Relaxed crystal structures

Zr3N3Br2Cl (C2/m), relaxed in r2SCAN+rVV10:
{"group": "C2/m", "cell": {"a": 6.282, "b": 10.884, "c": 9.908, "beta": 102.84}, "sites": [["Zr", "4i", 0.3795, 0, 0.1349], ["Zr", "8j", 0.3812, 0.3339, 0.1349], ["N", "4i", 0.6974, 0, 0.089], ["N", "8j", 0.6982, 0.333, 0.0892], ["Cl", "4i", 0.1119, 0, 0.3204], ["Br", "8j", 0.1194, 0.3339, 0.3401]]}

TaNBr2 (Imm2), relaxed in r2SCAN+rVV10:
{"group": "Imm2", "cell": {"a": 3.726, "b": 12.604, "c": 3.991}, "sites": [["Ta", "2a", 0, 0, 0.028], ["N", "2a", 0, 0, 0.4709], ["Br", "4d", 0, 0.6464, 0.4557]]}

ZrTiN2Br2 (P2/c), relaxed in r2SCAN+rVV10:
{"group": "P2/c", "cell": {"a": 5.317, "b": 8.55, "c": 5.301, "beta": 97.84}, "sites": [["Ti", "2e", 0, 0.085, 0.25], ["Zr", "2f", 0.5, 0.8922, 0.25], ["N", "4g", 0.7606, 0.036, 0.5029], ["Br", "4g", 0.242, 0.3352, 0.4823]]}

ScNbN2Br2 (P2/c), relaxed in r2SCAN+rVV10:
{"group": "P2/c", "cell": {"a": 5.384, "b": 8.516, "c": 5.331, "beta": 97.99}, "sites": [["Nb", "2e", 0, 0.0895, 0.25], ["Sc", "2f", 0.5, 0.8934, 0.25], ["N", "4g", 0.7625, 0.0366, 0.5046], ["Br", "4g", 0.245, 0.336, 0.4853]]}

YNbN2Br2 (P2/c), relaxed in r2SCAN+rVV10:
{"group": "P2/c", "cell": {"a": 5.611, "b": 8.647, "c": 5.44, "beta": 96.4}, "sites": [["Nb", "2e", 0, 0.0856, 0.25], ["Y", "2f", 0.5, 0.8756, 0.25], ["N", "4g", 0.7731, 0.0318, 0.5062], ["Br", "4g", 0.2345, 0.3418, 0.4597]]}
